Relaxed structures: amorphous Ti58Nb36Y6 oxide

A learned potential made each cell by melting and quenching, and DFT then relaxed it at 0 K.

A cell of the glass, with its volume free (Nb12O71Ti19Y2), relaxed in r2SCAN+rVV10:
104
Lattice="10.8198 0 0 0 10.8198 0 0 0 10.8198" pbc="T T T"
Ti 9.408 10.284 0.103
Ti 8.677 3.214 0.247
Ti 1.876 10.639 0.206
Ti 0.393 7.804 0.315
O 6.66 8.259 0.328
Nb 1.028 2.969 0.433
O 8.724 5.202 0.388
O 0.485 5.926 0.419
Nb 4.788 9.43 0.434
O 3.84 0.398 0.52
O 8.448 1.225 0.478
O 2.929 8.974 0.837
O 4.922 2.82 0.901
O 0.377 9.626 0.989
Ti 6.54 1.447 1.119
O 1.378 1.22 1.417
O 10.25 3.563 1.376
O 6.247 10.441 1.362
O 2.17 3.768 1.576
O 5.57 5.288 1.622
O 7.365 3.108 1.686
O 8.263 7.053 1.795
O 8.709 9.683 1.842
Nb 9.946 5.695 1.896
O 5.026 8.305 2.115
O 10.738 7.409 2.268
Nb 7.08 8.592 2.319
Y 3.373 1.631 2.466
Ti 5.749 3.833 2.56
O 2.773 6.594 2.614
Ti 3.258 8.384 2.861
O 5.694 1.658 2.966
O 1.902 9.641 3.095
O 0.559 4.992 3.238
Y 10.531 9.411 3.198
O 3.901 3.684 3.267
O 4.106 10.482 3.398
Nb 2.499 4.963 3.481
O 8.953 5.12 3.502
O 6.78 7.299 3.795
O 6.839 9.826 3.832
O 9.764 2.419 4.154
Ti 5.688 0.223 4.334
O 6.093 4.51 4.273
O 2.323 1.229 4.411
O 9.322 8.101 4.634
Ti 10.445 3.979 4.703
Nb 8.248 6.581 4.677
O 3.216 8.294 4.716
Ti 2.661 10.209 4.884
O 1.548 3.651 4.99
O 3.107 5.719 5.09
O 0.784 9.687 5.249
O 9.073 10.807 5.195
O 6.652 1.505 5.465
O 7.98 3.541 5.641
O 10.034 5.587 5.696
Nb 8.811 1.832 5.848
Nb 6.048 3.395 5.76
O 4.514 10.477 5.761
Ti 2.454 2.303 5.92
O 4.18 2.766 5.878
Ti 10.097 9.677 6.23
Nb 2.657 7.044 6.433
O 10.313 2.946 6.487
O 7.812 6.451 6.451
O 0.892 7.279 6.533
O 2.398 0.295 6.739
O 6.091 4.363 7.334
O 3.477 8.551 7.255
O 10.593 0.199 7.375
Nb 9.769 6.526 7.358
O 9.55 8.385 7.415
O 1.539 2.527 7.641
O 8.226 1.541 7.671
Nb 4.274 10.2 7.717
O 6.205 10.361 7.656
O 9.059 4.484 7.917
O 2.898 5.931 7.924
O 4.202 1.225 8.299
Ti 10.77 3.735 8.286
Nb 1.291 0.727 8.361
O 0.307 5.602 8.367
Ti 7.383 4.9 8.554
Ti 7.234 0.5 8.756
O 8.412 6.579 8.904
O 2.426 10.217 9.126
O 4.387 3.694 9.408
O 4.828 9.266 9.453
O 8.326 10.109 9.5
Ti 1.997 5.929 9.551
O 10.167 2.807 9.739
O 7.481 3.489 9.717
O 1.507 4.059 9.736
O 1.457 7.684 9.682
Ti 4.22 2.012 9.914
O 6.322 5.855 9.911
O 0.149 0.226 9.965
O 2.201 1.701 10.035
O 6.056 1.225 10.083
O 9.519 8.155 10.573
Ti 4.923 4.922 10.7
O 3.485 5.95 10.658
Ti 7.892 6.953 10.659

A cell of the glass, with its volume free (Nb12O71Ti19Y2), relaxed in r2SCAN+rVV10:
104
Lattice="10.8236 0 0 0 10.8236 0 0 0 10.8236" pbc="T T T"
O 2.844 1.681 0.006
O 3.107 4.295 0.018
O 8.172 4.235 0.128
Ti 9.187 5.756 0.091
O 9.881 7.712 0.093
Nb 8.251 8.881 0.107
Ti 9.749 0.677 0.319
Nb 7.377 2.449 0.349
Ti 0.915 7.567 0.269
O 5.688 3.774 0.409
O 1.535 9.43 0.43
O 7.624 0.49 0.542
O 0.266 5.646 0.542
O 5.462 6.297 0.667
O 5.325 1.459 0.917
O 2.489 6.75 0.994
Ti 5.724 10.335 0.969
Ti 1.834 4.843 1.239
Ti 4.167 7.449 1.242
O 9.274 2.169 1.305
O 9.552 9.847 1.417
O 0.365 0.784 1.66
O 4.547 9.181 1.681
O 7.296 9.06 1.845
O 0.929 3.412 1.86
Y 6.503 5.101 2.111
O 8.694 5.787 2.066
O 7.021 2.863 2.266
O 0.705 7.946 2.28
Ti 0.77 9.908 2.271
Ti 10.574 2.436 2.72
Nb 5.419 1.987 2.947
O 2.562 5.165 2.903
O 4.883 6.828 3.02
O 5.706 0.196 3.109
O 3.515 1.927 3.167
O 2.282 10.316 3.206
Nb 8.536 9.535 3.417
O 5.035 4.029 3.536
O 9.564 3.57 3.711
Ti 9.172 5.358 3.793
O 10.501 9.646 3.762
O 8.155 0.335 3.912
O 0.126 5.827 3.961
Ti 0.164 7.603 4.003
O 9.068 7.542 4.095
O 0.815 1.717 4.174
O 7.306 5.004 4.25
Nb 2.423 0.924 4.426
Nb 3.581 4.944 4.4
O 6.896 8.78 4.545
Ti 5.156 7.846 4.564
O 6.272 2.145 4.82
O 4.415 9.343 5.026
O 2.508 3.792 5.342
Ti 6.515 3.86 5.434
O 3.798 6.564 5.383
O 1.341 7.915 5.395
Y 6.111 10.806 5.502
O 8.909 9.456 5.725
O 3.876 1.504 5.806
Ti 7.958 7.649 5.926
O 1.914 10.561 5.925
O 8.845 5.99 5.993
O 6.157 6.9 5.985
O 4.882 4.33 6.162
Ti 3.455 2.945 6.797
Nb 1.771 8.992 6.847
O 7.498 3.723 6.98
O 0.344 5.285 7.017
Ti 4.667 6.445 7.239
O 7.771 0.579 7.285
O 10.415 0.565 7.446
O 1.798 2.248 7.408
Ti 9.369 4.895 7.37
O 9.697 3.04 7.535
O 3.351 8.035 7.496
Nb 9.235 9.887 7.519
O 8.18 8.164 7.647
O 5.246 10.468 7.551
O 0.093 8.881 7.658
O 3.036 5.242 7.77
Ti 7.917 2.164 8.142
O 5.627 7.884 8.143
Nb 0.294 2.048 8.433
O 4.162 2.794 8.516
Nb 1.382 5.349 8.541
O 2.533 10.122 8.6
O 5.489 5.548 8.658
Nb 4.464 9.372 8.727
O 9.448 5.524 9.024
O 6.556 2.273 9.372
O 0.846 3.745 9.37
O 1.338 7.058 9.357
O 9.073 10.005 9.615
O 9.046 1.924 9.659
Ti 5.896 6.914 9.772
O 0.528 0.821 9.933
O 4.226 7.826 10.17
Ti 2.333 0.013 10.286
O 6.413 9.218 10.272
O 4.248 10.474 10.348
Nb 4.261 2.858 10.359
O 7.695 7 10.467

A cell of the glass, with its volume free (Nb12O71Ti19Y2), relaxed in r2SCAN+rVV10:
104
Lattice="10.6248 0 0 0 10.6248 0 0 0 10.6248" pbc="T T T"
O 7.285 4.073 0.073
O 0.813 8.896 0.208
O 2.917 10.306 0.246
O 0.59 0.888 0.263
O 3.183 7.606 0.439
Y 4.744 1.102 0.508
O 8.712 10.532 0.522
Ti 5.177 7.935 0.571
O 0.259 3.682 0.91
O 3.682 4.865 0.88
O 9.359 5.624 1.008
O 2.638 2.186 1.149
O 1.232 6.316 1.115
O 5.25 3.21 1.325
O 5.474 9.655 1.275
O 8.773 2.568 1.626
O 9.623 7.972 1.64
Ti 1.686 0.241 1.663
O 6.818 7.526 1.848
O 6.727 1.219 1.975
Nb 7.066 3.243 2.04
Ti 8.642 0.726 2.079
Ti 0.169 4.979 2.163
O 4.456 7.153 2.214
Nb 2.441 7.387 2.419
Ti 3.41 3.55 2.454
O 6.961 5.17 2.513
O 2.112 9.111 2.453
O 10.496 0.216 2.554
Ti 8.275 8.076 2.745
O 4.359 0.8 2.765
O 1.921 4.338 2.823
O 7.765 9.838 2.948
Nb 5.746 10.159 3.203
Nb 5.807 6.308 3.341
O 2.015 0.856 3.423
O 0.804 6.763 3.45
O 9.694 4.538 3.532
O 4.43 4.902 3.563
O 6.83 3.128 3.885
O 8.885 1.262 4.183
O 3.246 7.304 4.211
O 6.257 8.103 4.151
Nb 0.26 0.718 4.439
O 3.821 2.732 4.353
O 8.799 7.211 4.374
O 4.212 9.684 4.432
O 0.563 2.558 4.608
Ti 3.554 0.713 4.693
O 6.196 0.676 4.66
O 0.205 9.254 4.774
Ti 10.572 7.356 4.909
Ti 7.452 1.915 5.133
Ti 10.194 3.997 5.176
O 6.027 5.776 5.264
Nb 4.531 4.167 5.479
O 8.001 9.334 5.576
O 1.94 0.292 5.724
O 0.188 5.611 5.844
Ti 3.388 7.545 5.933
O 8.605 3.462 5.955
Nb 6.951 7.842 6.021
O 3.457 5.738 6.21
O 1.513 7.717 6.239
O 6.003 3.344 6.308
O 10.238 0.597 6.403
O 4.312 0.645 6.63
O 5.092 8.083 6.556
Nb 1.018 9.565 6.807
O 7.828 1.265 6.896
O 3.351 3.388 6.869
O 7.869 6.474 6.915
O 0.305 3.283 7.047
Ti 7.268 4.687 7.124
O 9.922 8.81 7.182
Ti 8.514 10.072 7.187
Y 1.679 5.032 7.476
O 2.996 9.08 7.568
Nb 9.48 2.282 7.7
O 6.863 9.251 7.719
Ti 4.978 9.765 7.825
Ti 3.9 1.977 8.022
O 8.337 3.725 8.376
O 6.138 4.973 8.39
O 9.295 0.493 8.68
O 1.057 10.006 8.688
O 2.381 1.757 8.909
O 5.027 0.53 8.968
O 3.822 5.621 9.021
O 1.496 7.111 9.202
O 9.947 5.613 9.301
O 4.734 2.952 9.407
O 4.53 8.692 9.425
O 10.174 2.704 9.476
O 1.714 4.264 9.538
O 9.258 8.398 9.645
Nb 2.502 8.881 9.587
Ti 10.09 10.107 10.048
Nb 5.386 4.598 10.179
Ti 1.341 2.561 10.312
Ti 9.228 4.234 10.259
Ti 2.611 5.731 10.266
O 5.839 6.422 10.497
Nb 10.266 7.156 10.538

A cell of the glass, with its volume free (Nb12O71Ti19Y2), relaxed in r2SCAN+rVV10:
104
Lattice="10.8065 0 0 0 10.8065 0 0 0 10.8065" pbc="T T T"
Ti 3.074 5.449 0.132
O 2.268 7.138 0.121
O 3.244 1.565 0.176
O 9.412 1.322 0.465
Ti 0.241 2.167 0.564
Ti 4.717 2.575 0.75
O 10.334 4.029 0.806
Nb 7.616 1.702 0.939
O 0.981 0.352 1.011
O 7.59 6.881 1.141
O 7.814 3.651 1.189
O 5.398 8.043 1.21
O 3.989 4.163 1.307
O 4.121 10.506 1.483
O 1.859 5.25 1.677
O 7.227 10.522 1.693
O 1.474 2.577 1.949
Y 0.245 9.162 1.909
Ti 2.42 0.85 1.954
O 10.299 6.942 1.96
O 5.972 2.3 2.191
Ti 10.803 5.227 2.217
Nb 5.697 9.609 2.317
O 9.026 8.945 2.719
O 8.346 1.651 2.843
Nb 8.39 7.064 2.786
O 3.601 2.194 2.925
Nb 2.81 4.14 3.028
O 1.695 7.954 3
O 9.176 5.181 3.143
O 3.973 5.698 3.274
O 6.697 5.837 3.421
O 6.716 8.28 3.36
O 2.114 10.475 3.359
Y 7.572 3.708 3.486
Ti 8.597 10.728 3.493
O 10.433 0.043 3.558
O 4.281 8.66 3.556
O 5.771 0.074 3.836
O 1.043 4.604 3.833
Nb 5.223 6.948 3.924
Ti 5.04 1.685 3.995
Nb 2.468 8.596 4.469
O 5.743 3.213 4.721
Ti 0.893 0.483 4.875
O 1.282 2.15 4.892
O 8.668 7.22 4.863
O 3.149 3.939 4.956
O 8.285 10.738 5.222
O 8.665 2.909 5.26
O 3.55 7.234 5.389
O 0.939 7.888 5.527
O 4.252 1.406 5.748
Ti 1.356 4.051 5.704
O 5.939 7.087 5.697
O 2.357 10.168 5.749
O 10.386 5.068 5.95
O 10.66 0.3 6.399
Ti 4.679 3.434 6.372
Nb 7.806 7.013 6.412
O 7.774 5.104 6.627
O 1.857 5.538 6.72
Ti 0.431 6.67 6.726
Nb 9.155 3.74 6.765
O 7.585 8.96 6.911
Ti 3.535 0.224 6.952
O 4.668 5.154 7.041
O 0.371 3.066 7.067
O 4.679 9.477 7.07
Ti 8.697 10.738 7.071
Nb 4.372 6.951 7.162
O 6.08 2.845 7.365
O 3.198 3.103 7.467
O 9.357 7.066 7.547
O 9.124 1.746 7.685
O 2.03 0.914 7.844
Ti 0.203 1.468 7.896
Ti 6.212 9.381 8.091
O 7.005 0.274 8.15
O 5.998 7.357 8.19
O 9.621 9.825 8.326
O 3.17 7.537 8.383
O 0.674 7.561 8.378
O 4.392 0.849 8.68
O 9.324 4.14 8.739
Ti 6.224 1.939 8.919
Ti 2.884 2.569 9.129
Nb 9.635 8.033 9.314
Ti 1.875 8.229 9.634
O 0.854 2.144 9.651
O 7.783 8.329 9.679
O 4.808 3.111 9.784
O 2.419 4.251 9.79
O 5.4 9.248 9.844
O 7.605 2.624 9.859
O 7.093 5.537 9.893
O 2.682 9.863 9.871
O 9.583 6.338 10.21
Nb 8.627 4.639 10.345
O 4.669 6.173 10.323
Ti 4.225 10.602 10.305
Nb 6.209 7.247 10.461
O 0.122 8.781 10.511
O 5.931 1.083 10.77

A cell of the glass, with its volume free (Nb12O71Ti19Y2), relaxed in r2SCAN+rVV10:
104
Lattice="10.9145 0 0 0 10.9145 0 0 0 10.9145" pbc="T T T"
O 6.552 7.468 0.096
O 10.466 0.211 0.166
O 10.4 3.172 0.208
O 3.808 7.053 0.199
O 5.206 4.74 0.25
Nb 6.564 3.451 0.567
O 10.264 6.382 0.631
O 0.912 8.698 0.616
Nb 4.495 0.4 0.736
O 7.924 4.724 0.68
O 8.014 1.726 0.764
O 2.746 10.631 0.752
Nb 2.992 8.642 0.855
O 4.852 9.312 1.121
O 1.706 4.581 1.228
Ti 0.087 10.086 1.614
O 8.141 6.995 1.827
Ti 6.475 8.177 1.786
O 5.892 0.407 2.061
O 3.855 1.696 2.239
Ti 7.788 0.54 2.275
O 6.206 2.986 2.331
O 7.662 9.541 2.281
O 10.18 8.575 2.445
Ti 9.857 6.674 2.517
O 2.572 8.026 2.55
O 10.147 4.885 2.716
O 9.597 0.087 2.777
Y 2.479 3.395 2.932
O 5.432 7.317 2.908
O 1.181 10.571 2.908
O 0.465 2.229 3.064
O 4.215 4.666 3.349
Nb 5.366 1.696 3.599
Ti 9.017 9.245 3.819
O 7.361 1.102 3.858
O 8.373 3.507 3.919
O 0.61 6.817 3.996
Nb 10.426 3.583 4.073
Ti 0.135 0.632 4.163
Ti 4.958 5.998 4.161
O 9.06 7.341 4.346
Ti 2.17 7.936 4.344
O 6.901 5.848 4.478
O 1.164 4.171 4.615
O 5.235 0.091 4.734
O 3.661 1.979 4.815
O 7.448 9.124 4.836
O 3.09 9.551 4.761
O 5.973 3.026 4.986
O 3.379 6.778 4.989
O 10.195 9.999 4.988
O 9.931 1.863 5.157
Nb 7.488 4.209 5.307
O 1.388 0.463 5.533
O 9.657 4.969 5.494
Ti 3.419 0.047 5.696
Nb 10.674 6.576 5.766
Ti 7.632 7.32 5.862
O 0.963 8.355 5.878
O 4.84 5.044 6.024
O 5.697 7.565 5.962
Ti 6.493 10.25 6.016
Ti 4.327 3.201 6.228
Ti 0.643 9.937 6.726
O 7.412 0.623 6.772
O 9.399 7.557 6.799
O 8.095 3.245 6.945
O 2.659 3.439 6.9
O 7.537 5.69 6.872
O 0.869 5.764 7.009
Nb 4.383 6.749 7.026
O 4.863 10.249 6.991
Ti 9.353 1.73 7.06
O 2.999 7.895 7.289
O 7.382 8.83 7.271
O 9.889 10.776 7.35
O 5.017 2.203 7.446
O 10.812 2.739 7.376
O 2.417 10.403 7.415
Ti 1.164 4.011 7.602
O 0.14 9.004 8.414
Nb 8.88 9.278 8.365
Ti 8 4.586 8.466
O 4.344 5.494 8.544
Nb 3.762 9.388 8.5
O 5.069 7.902 8.646
Y 6.42 1.251 8.817
O 8.934 1.754 8.913
O 1.412 3.924 9.384
O 9.432 5.087 9.377
O 7.051 5.945 9.369
O 7.925 10.355 9.417
O 7.013 3.332 9.471
O 1.112 6.412 9.741
O 4.683 10.655 9.689
O 9.239 7.933 9.789
O 2.545 8.826 9.768
Ti 0.292 7.915 9.939
Nb 5.159 6.268 10.045
Ti 9.541 1.687 10.617
O 5.37 1.892 10.801
Nb 0.502 4.768 10.814
Ti 8.315 6.392 10.838

A cell of the glass, with its volume free (Nb11O67Ti19Y), relaxed in r2SCAN+rVV10:
98
Lattice="10.5924 0 0 0 10.5924 0 0 0 10.5924" pbc="T T T"
O 2.484 1.814 0.011
Ti 6.218 10.234 0.148
O 10.261 7.247 0.289
O 7.865 9.443 0.527
O 10.257 9.802 0.598
Ti 1.219 0.415 0.652
O 6.113 6.529 0.773
O 5.448 2.619 0.859
O 3.578 4.68 0.906
Nb 3.565 2.848 1.194
O 3.711 7.509 1.225
O 4.823 10.316 1.321
O 10.253 1.443 1.515
Ti 7.36 5.329 1.547
O 0.192 5.321 1.645
Ti 3.385 9.247 1.636
Ti 10.211 3.386 1.841
Ti 4.458 5.978 1.834
O 8.392 3.693 1.866
O 7.431 0.867 1.96
Nb 9.032 10.576 1.978
O 1.672 3.179 2.067
O 2.081 0.036 2.201
O 8.325 6.584 2.433
Nb 10.395 7.128 2.362
O 6.028 4.82 2.607
O 1.377 8.144 2.65
O 9.235 8.787 2.755
O 3.848 2.532 3.023
Y 6.441 2.616 2.992
O 3.65 5.613 3.424
O 3.868 8.933 3.455
O 10.401 3.053 3.699
O 6.458 8.871 3.715
O 9.585 0.466 3.852
Nb 1.939 3.143 3.96
Ti 7.906 7.923 3.973
O 10.215 6.695 4.144
Ti 2.141 8.838 4.27
O 5.955 1.039 4.513
O 1.427 4.848 4.48
Ti 5.126 9.997 4.59
O 8.084 2.675 4.724
Nb 9.733 1.697 5.147
O 1.254 1.778 5.114
O 7.474 6.49 5.08
O 2.175 7.262 5.102
O 3.206 10.478 5.135
O 3.361 3.53 5.33
Nb 3.262 5.614 5.341
O 4.807 6.726 5.419
O 8.619 8.957 5.356
O 0.967 9.472 5.537
O 6.167 3.951 5.65
Ti 0.311 6.093 5.823
Ti 6.887 1.993 6.086
O 9.556 4.871 6.208
Nb 6.256 5.719 6.214
O 8.242 0.848 6.3
O 5.437 9.522 6.268
Ti 1.951 0.315 6.401
O 10.555 0.556 6.743
O 10.274 7.489 6.711
O 5.152 1.714 6.848
Nb 9.693 9.356 6.777
O 1.857 5.572 6.857
Ti 3.974 2.984 7.083
O 4.242 4.984 7.083
O 2.38 2.115 7.547
O 5.993 7.282 7.745
O 10.206 2.947 7.78
Ti 8.944 4.365 7.788
Ti 4.892 8.687 7.784
O 2.689 10.009 7.819
O 7.458 2.896 7.919
O 7.272 5.348 7.855
O 3.341 7.655 7.928
O 8.493 9.385 8.248
Ti 3.034 5.783 8.548
O 0.248 8.888 8.662
O 4.648 3.175 8.927
Nb 0.989 2.575 8.964
O 9.853 5.418 8.963
Ti 2.005 8.662 8.961
O 1.977 4.383 9.273
O 4.6 5.886 9.438
Ti 6.394 6.253 9.431
O 5.395 9.286 9.437
O 0.499 0.915 9.465
Nb 6.339 2.88 9.51
O 1.789 6.797 9.601
O 7.962 7.245 9.703
O 6.73 1.067 9.774
Nb 9.193 8.598 9.883
O 7.093 4.508 10.242
Ti 0.516 5.476 10.242
O 0.06 3.506 10.512
O 2.308 9.514 10.559
